Relaxed crystal structures

HfMoNi6 (P-6m2), relaxed in r2SCAN:
{"group": "P-6m2", "cell": {"a": 5.109, "c": 4.264}, "sites": [["Hf", "1a", 0, 0, 0], ["Mo", "1d", "1/3", "2/3", 0.5], ["Ni", "3j", 0.5003, 0.4997, 0], ["Ni", "3k", 0.8242, 0.1758, 0.5]]}

HfMoSb4 (Cm), relaxed in r2SCAN:
{"group": "Cm", "cell": {"a": 10.315, "b": 3.664, "c": 8.442, "beta": 119.62}, "sites": [["Hf", "2a", 0.152, 0, 0.19], ["Mo", "2a", 0.8479, 0, 0.8069], ["Sb", "2a", 0.3956, 0, 0.0924], ["Sb", "2a", 0.5911, 0, 0.8826], ["Sb", "2a", 0.1569, 0, 0.5452], ["Sb", "2a", 0.8595, 0, 0.4765]]}

HfNiBi (F-43m), relaxed in LDA:
{"group": "F-43m", "cell": {"a": 6.118}, "sites": [["Hf", "4a", 0, 0, 0], ["Bi", "4b", 0.5, 0.5, 0.5], ["Ni", "4c", 0.25, 0.25, 0.25]]}

HfNiBi (P63mc), relaxed in r2SCAN:
{"group": "P6_3mc", "cell": {"a": 4.453, "c": 6.803}, "sites": [["Hf", "2a", 0, 0, 0], ["Ni", "2b", "1/3", "2/3", 0.1225], ["Bi", "2b", "1/3", "2/3", 0.74]]}

NiHfTe2 (P3m1), relaxed in r2SCAN:
{"group": "P3m1", "cell": {"a": 4.134, "c": 7.206}, "sites": [["Hf", "1a", 0, 0, 0], ["Ni", "1c", "2/3", "1/3", 0.1353], ["Te", "1b", "1/3", "2/3", 0.2793], ["Te", "1c", "2/3", "1/3", 0.7729]]}

Hf2Ni2Bi3 (R3m), relaxed in LDA:
{"group": "R3m", "cell": {"a": 4.206, "c": 30.765}, "sites": [["Hf", "3a", 0, 0, 0], ["Hf", "3a", 0, 0, 0.7903], ["Ni", "3a", 0, 0, 0.7008], ["Ni", "3a", 0, 0, 0.4822], ["Bi", "3a", 0, 0, 0.3969], ["Bi", "3a", 0, 0, 0.612], ["Bi", "3a", 0, 0, 0.1847]]}

Hf2Ni2Bi3 (R3m), relaxed in r2SCAN:
{"group": "R3m", "cell": {"a": 4.287, "c": 32.026}, "sites": [["Hf", "3a", 0, 0, 0], ["Hf", "3a", 0, 0, 0.788], ["Ni", "3a", 0, 0, 0.7009], ["Ni", "3a", 0, 0, 0.4786], ["Bi", "3a", 0, 0, 0.3957], ["Bi", "3a", 0, 0, 0.615], ["Bi", "3a", 0, 0, 0.1797]]}

HfNiBi2 (P3m1), relaxed in LDA:
{"group": "P3m1", "cell": {"a": 4.189, "c": 6.311}, "sites": [["Hf", "1a", 0, 0, 0], ["Ni", "1c", "2/3", "1/3", 0.153], ["Bi", "1b", "1/3", "2/3", 0.304], ["Bi", "1c", "2/3", "1/3", 0.7231]]}

Hf6NiSb2 (P-62m), relaxed in LDA:
{"group": "P-62m", "cell": {"a": 7.557, "c": 3.541}, "sites": [["Hf", "3g", 0.2409, 0, 0.5], ["Hf", "3f", 0.602, 0, 0], ["Ni", "1a", 0, 0, 0], ["Sb", "2d", "1/3", "2/3", 0.5]]}

Hf2Ni2Bi5 (R3m), relaxed in r2SCAN:
{"group": "R3m", "cell": {"a": 4.281, "c": 46.167}, "sites": [["Hf", "3a", 0, 0, 0], ["Hf", "3a", 0, 0, 0.4175], ["Ni", "3a", 0, 0, 0.3569], ["Ni", "3a", 0, 0, 0.7671], ["Bi", "3a", 0, 0, 0.7098], ["Bi", "3a", 0, 0, 0.2972], ["Bi", "3a", 0, 0, 0.125], ["Bi", "3a", 0, 0, 0.8586], ["Bi", "3a", 0, 0, 0.5637]]}

Hf2Ni3Bi3 (Imm2), relaxed in LDA:
{"group": "Imm2", "cell": {"a": 4.182, "b": 12.967, "c": 6.066}, "sites": [["Hf", "4d", 0, 0.3281, 0], ["Bi", "2a", 0, 0, 0.5308], ["Bi", "4d", 0, 0.3512, 0.5022], ["Ni", "2b", 0.5, 0, 0.2836], ["Ni", "4d", 0.5, 0.3237, 0.2392]]}

Hf2Ni3Bi3 (Imm2), relaxed in r2SCAN:
{"group": "Imm2", "cell": {"a": 4.25, "b": 13.168, "c": 6.168}, "sites": [["Hf", "4d", 0, 0.3281, 0], ["Bi", "2a", 0, 0, 0.5298], ["Bi", "4d", 0, 0.35, 0.5025], ["Ni", "2b", 0.5, 0, 0.2839], ["Ni", "4d", 0.5, 0.3239, 0.2393]]}

Hf3Ni4Bi4 (P-43m), relaxed in r2SCAN:
{"group": "P-43m", "cell": {"a": 6.157}, "sites": [["Hf", "3c", 0, 0.5, 0.5], ["Bi", "1b", 0.5, 0.5, 0.5], ["Bi", "3d", 0.5, 0, 0], ["Ni", "4e", 0.2589, 0.2589, 0.2589]]}
